Relaxed structures: R-3m CdCN2(11-20) on F-43m SiGe(110)

3 cells of CdCN2(11-20) on 4 of SiGe(110), with [1-102] along [1-1-1]; the film is strained by +0.9% and −3.9% in the plane and +1.8% along its normal. The learned potential PET-MAD placed the film on the substrate, for up to three pairs of terminations. DFT then relaxed up to 6 Å on each side of the interface, with the rest of the substrate held and the rest of the film rigid, and the same atoms of each slab alone.

The interface (33 C, 33 Cd, 48 Ge, 8 H, 66 N and 48 Si atoms), relaxed in r2SCAN+rVV10:
236
Lattice="7.8213 5.5305 0 -7.8213 5.5305 0 0 0 56" pbc="T T F"
H 0.014 0.519 6.548
H -1.949 3.64 6.519
H 1.962 3.64 6.519
H -3.897 6.05 6.548
H 0.014 6.05 6.548
H 3.924 6.05 6.548
H -1.949 9.171 6.519
H 1.962 9.171 6.519
Si 0.007 1.399 7.756
Ge -1.948 2.748 7.771
Ge 1.963 2.748 7.771
Si -3.903 6.929 7.756
Si 0.007 6.929 7.756
Si 3.918 6.929 7.756
Ge -1.948 8.278 7.771
Ge 1.963 8.278 7.771
Si -5.86 4.153 9.69
Si -1.95 4.153 9.69
Si 1.961 4.153 9.69
Si 5.872 4.153 9.69
Ge -7.814 5.533 9.691
Ge -3.903 5.533 9.691
Ge 0.007 5.533 9.691
Ge 3.918 5.533 9.691
Si 0.003 1.384 11.644
Ge -1.952 2.767 11.645
Ge 1.959 2.766 11.645
Si -3.908 6.914 11.644
Si 0.003 6.914 11.644
Si 3.913 6.914 11.644
Ge -1.951 8.297 11.645
Ge 1.959 8.297 11.645
Ge 0 0 13.599
Si -5.866 4.148 13.599
Si -1.955 4.148 13.599
Si 1.955 4.148 13.599
Si 5.866 4.148 13.599
Ge -3.911 5.53 13.599
Ge 0 5.53 13.599
Ge 3.911 5.53 13.599
Si 0 1.383 15.555
Ge -1.955 2.765 15.555
Ge 1.955 2.765 15.555
Si -3.911 6.913 15.555
Si 0 6.913 15.555
Si 3.911 6.913 15.555
Ge -1.955 8.296 15.555
Ge 1.955 8.296 15.555
Ge 0 0 17.51
Si -5.866 4.148 17.51
Si -1.955 4.148 17.51
Si 1.955 4.148 17.51
Si 5.866 4.148 17.51
Ge -3.911 5.53 17.51
Ge 0 5.53 17.51
Ge 3.911 5.53 17.51
Si 0 1.383 19.465
Ge -1.955 2.765 19.465
Ge 1.955 2.765 19.465
Si -3.911 6.913 19.465
Si 0 6.913 19.465
Si 3.911 6.913 19.465
Ge -1.955 8.296 19.465
Ge 1.955 8.296 19.465
Ge 0 0 21.421
Si -5.866 4.148 21.421
Si -1.955 4.148 21.421
Si 1.955 4.148 21.421
Si 5.866 4.148 21.421
Ge -3.911 5.53 21.421
Ge 0 5.53 21.421
Ge 3.911 5.53 21.421
Si 0 1.383 23.376
Ge -1.955 2.765 23.376
Ge 1.955 2.765 23.376
Si -3.911 6.913 23.376
Si 0 6.913 23.376
Si 3.911 6.913 23.376
Ge -1.955 8.296 23.376
Ge 1.955 8.296 23.376
Ge -0.008 0.012 25.34
Si 1.927 4.169 25.32
Si 5.869 4.17 25.301
Ge -3.913 5.466 25.26
Ge 3.904 5.545 25.346
Si -1.936 4.121 25.37
Ge -0.02 5.553 25.353
Si 1.924 9.659 25.355
Si -3.925 6.979 27.06
Ge 1.917 2.73 27.226
Ge -1.956 8.29 27.211
Si -0.016 1.332 27.343
Si 3.904 6.925 27.315
Ge 1.924 8.258 27.328
Ge -1.95 2.765 27.391
Si -0.032 6.857 27.374
Ge -3.923 5.654 28.951
Si 2.001 4.2 29.072
Si 5.729 4.18 29.105
Si -5.792 4.234 29.195
Si -2.008 4.304 29.28
Ge 3.854 5.669 29.326
Ge -0.049 10.997 29.32
Ge 0.063 5.596 29.452
N -2.223 8.632 30.544
N 2.193 3.321 30.657
N 2.65 8.91 30.773
C -3.937 3.441 30.857
N -2.714 3.529 30.869
Cd -3.951 7.166 30.931
Cd 1.973 6.601 31.165
C 1.175 3.303 31.393
C -1.657 9.133 31.542
Cd -0.553 1.013 31.577
N 0.221 3.222 32.107
N -1.142 9.7 32.459
Cd -1.657 3.878 33.195
N 3.629 6.048 33.2
C -0.356 6.577 33.228
N 0.798 7.038 33.164
N -4.52 7.199 33.168
N -1.967 1.548 33.306
N -1.482 6.126 33.287
C 4.749 6.547 33.258
C -5.612 6.622 33.289
Cd 3.485 3.874 33.405
N -6.671 6.033 33.391
Cd 0.813 9.303 33.419
C -4.331 3.821 35.006
N -3.197 4.28 34.958
Cd -2.996 6.587 35.015
Cd -0.454 1.057 35.09
C 0.84 3.812 35.13
N 1.982 4.261 35.098
Cd 2.153 6.571 35.053
N -2.896 8.892 35.119
N 2.356 8.884 35.065
N -0.296 3.369 35.153
C -1.76 9.349 35.207
N -0.635 9.805 35.279
N -1.907 1.471 36.88
Cd -1.747 3.806 36.881
Cd 3.467 3.806 36.881
N -6.801 6.14 36.882
N -1.587 6.14 36.882
N 3.627 6.14 36.882
C -5.658 6.571 36.881
C -0.443 6.57 36.881
C 4.771 6.571 36.881
N -4.514 7.002 36.88
N 0.7 7.002 36.88
Cd 0.86 9.336 36.881
Cd -0.444 1.04 38.679
N -0.284 3.375 38.68
C -4.354 3.805 38.679
C 0.86 3.805 38.679
N -3.211 4.236 38.679
N 2.003 4.236 38.679
Cd -3.051 6.571 38.679
Cd 2.164 6.571 38.679
N -2.891 8.905 38.68
N 2.324 8.905 38.68
C -1.747 9.336 38.679
N -0.604 9.767 38.679
N -1.907 1.471 40.477
Cd -1.747 3.806 40.478
Cd 3.467 3.806 40.478
N -6.801 6.14 40.479
N -1.587 6.14 40.479
N 3.627 6.14 40.479
C -5.658 6.571 40.478
C -0.443 6.57 40.478
C 4.771 6.571 40.478
N -4.514 7.002 40.477
N 0.7 7.002 40.477
Cd 0.86 9.336 40.478
Cd -0.444 1.04 42.277
N -0.284 3.375 42.277
C -4.354 3.805 42.277
C 0.86 3.805 42.277
N -3.211 4.236 42.276
N 2.003 4.236 42.276
Cd -3.051 6.571 42.277
Cd 2.164 6.571 42.277
N -2.891 8.905 42.277
N 2.324 8.905 42.277
C -1.747 9.336 42.277
N -0.604 9.767 42.276
N -1.907 1.471 44.075
Cd -1.747 3.806 44.075
Cd 3.467 3.806 44.075
N -6.801 6.14 44.076
N -1.587 6.14 44.076
N 3.627 6.14 44.076
C -5.658 6.571 44.075
C -0.443 6.57 44.075
C 4.771 6.571 44.075
N -4.514 7.002 44.075
N 0.7 7.002 44.075
Cd 0.86 9.336 44.075
Cd -0.443 1.04 45.822
Cd -3.05 6.57 45.822
Cd 2.164 6.57 45.822
N -0.286 3.37 45.885
C -4.354 3.804 45.879
C 0.86 3.804 45.879
N -3.209 4.24 45.884
N 2.005 4.24 45.884
N -2.893 8.901 45.885
N 2.321 8.901 45.885
C -1.747 9.335 45.879
N -0.602 9.771 45.884
N -1.94 1.549 47.576
N -6.764 6.059 47.573
N -1.55 6.059 47.573
N 3.665 6.059 47.573
C -5.655 6.568 47.585
C -0.441 6.569 47.585
C 4.774 6.569 47.585
N -4.547 7.08 47.576
N 0.667 7.08 47.576
Cd -1.745 3.804 47.785
Cd 3.469 3.804 47.785
Cd 0.862 9.335 47.785
Cd -0.441 1.037 49.259
Cd -3.048 6.568 49.259
Cd 2.166 6.568 49.259
N -0.183 3.158 49.487
C -4.352 3.8 49.492
C 0.862 3.8 49.492
N -3.308 4.446 49.483
N 1.906 4.446 49.483
N -2.79 8.688 49.487
N 2.424 8.688 49.487
C -1.745 9.331 49.492
N -0.701 9.977 49.483

The strained slab of R-3m CdCN2(11-20) alone (33 C, 33 Cd and 66 N atoms), relaxed in r2SCAN+rVV10:
132
Lattice="7.8213 5.5305 0 -7.8213 5.5305 0 0 0 32" pbc="T T F"
N -0.231 3.147 7.024
C -4.403 3.794 7.008
C 0.811 3.794 7.008
N -3.36 4.44 7.022
N 1.855 4.44 7.022
N -2.839 8.678 7.024
N 2.376 8.678 7.024
C -1.795 9.324 7.008
N -0.752 9.97 7.022
Cd -0.492 1.028 7.171
Cd -3.1 6.559 7.171
Cd 2.114 6.559 7.171
Cd -1.797 3.794 8.723
Cd 3.417 3.794 8.723
Cd 0.81 9.324 8.723
N -1.974 1.501 8.874
N -6.835 6.086 8.876
N -1.62 6.086 8.876
N 3.594 6.086 8.876
C -5.708 6.559 8.876
C -0.493 6.559 8.876
C 4.721 6.559 8.876
N -4.581 7.032 8.874
N 0.633 7.032 8.874
Cd -0.495 1.028 10.648
N -0.343 3.37 10.595
C -4.406 3.793 10.598
C 0.808 3.793 10.598
N -3.254 4.216 10.593
N 1.96 4.216 10.593
Cd -3.102 6.559 10.648
Cd 2.112 6.559 10.648
N -2.95 8.901 10.595
N 2.264 8.901 10.595
C -1.799 9.324 10.598
N -0.647 9.747 10.593
N -1.96 1.459 12.402
Cd -1.8 3.793 12.403
Cd 3.414 3.793 12.403
N -6.854 6.128 12.403
N -1.64 6.128 12.403
N 3.574 6.128 12.403
C -5.71 6.558 12.403
C -0.496 6.558 12.403
C 4.718 6.558 12.403
N -4.567 6.989 12.402
N 0.647 6.989 12.402
Cd 0.807 9.324 12.403
Cd -0.496 1.028 14.201
N -0.336 3.362 14.202
C -4.407 3.793 14.201
C 0.807 3.793 14.201
N -3.264 4.224 14.201
N 1.951 4.224 14.201
Cd -3.103 6.559 14.201
Cd 2.111 6.559 14.201
N -2.943 8.893 14.202
N 2.271 8.893 14.202
C -1.8 9.323 14.201
N -0.656 9.755 14.201
N -1.96 1.459 15.999
Cd -1.8 3.793 16
Cd 3.414 3.793 16
N -6.854 6.128 16.001
N -1.64 6.128 16.001
N 3.574 6.128 16.001
C -5.71 6.558 16
C -0.496 6.558 16
C 4.718 6.558 16
N -4.567 6.989 15.999
N 0.647 6.989 15.999
Cd 0.807 9.324 16
Cd -0.496 1.028 17.799
N -0.336 3.362 17.799
C -4.407 3.793 17.799
C 0.807 3.793 17.799
N -3.264 4.224 17.798
N 1.951 4.224 17.798
Cd -3.103 6.559 17.799
Cd 2.111 6.559 17.799
N -2.943 8.893 17.799
N 2.271 8.893 17.799
C -1.8 9.323 17.799
N -0.656 9.755 17.798
N -1.96 1.459 19.597
Cd -1.8 3.793 19.597
Cd 3.414 3.793 19.597
N -6.854 6.128 19.598
N -1.64 6.128 19.598
N 3.574 6.128 19.598
C -5.71 6.558 19.597
C -0.496 6.558 19.597
C 4.718 6.558 19.597
N -4.567 6.989 19.597
N 0.647 6.989 19.597
Cd 0.807 9.324 19.597
Cd -0.495 1.028 21.344
Cd -3.103 6.558 21.344
Cd 2.112 6.558 21.344
N -0.339 3.358 21.407
C -4.407 3.792 21.401
C 0.807 3.792 21.401
N -3.262 4.228 21.406
N 1.952 4.228 21.406
N -2.946 8.888 21.407
N 2.268 8.888 21.407
C -1.8 9.322 21.401
N -0.655 9.758 21.406
N -1.993 1.537 23.098
N -6.816 6.047 23.095
N -1.602 6.047 23.095
N 3.612 6.047 23.095
C -5.707 6.556 23.107
C -0.493 6.556 23.107
C 4.721 6.556 23.107
N -4.6 7.067 23.098
N 0.614 7.067 23.098
Cd -1.798 3.792 23.307
Cd 3.416 3.792 23.307
Cd 0.809 9.322 23.307
Cd -0.494 1.025 24.781
Cd -3.101 6.555 24.781
Cd 2.113 6.555 24.781
N -0.236 3.146 25.009
C -4.404 3.788 25.014
C 0.81 3.788 25.014
N -3.361 4.434 25.005
N 1.853 4.434 25.005
N -2.843 8.676 25.009
N 2.371 8.676 25.009
C -1.797 9.319 25.014
N -0.754 9.964 25.005
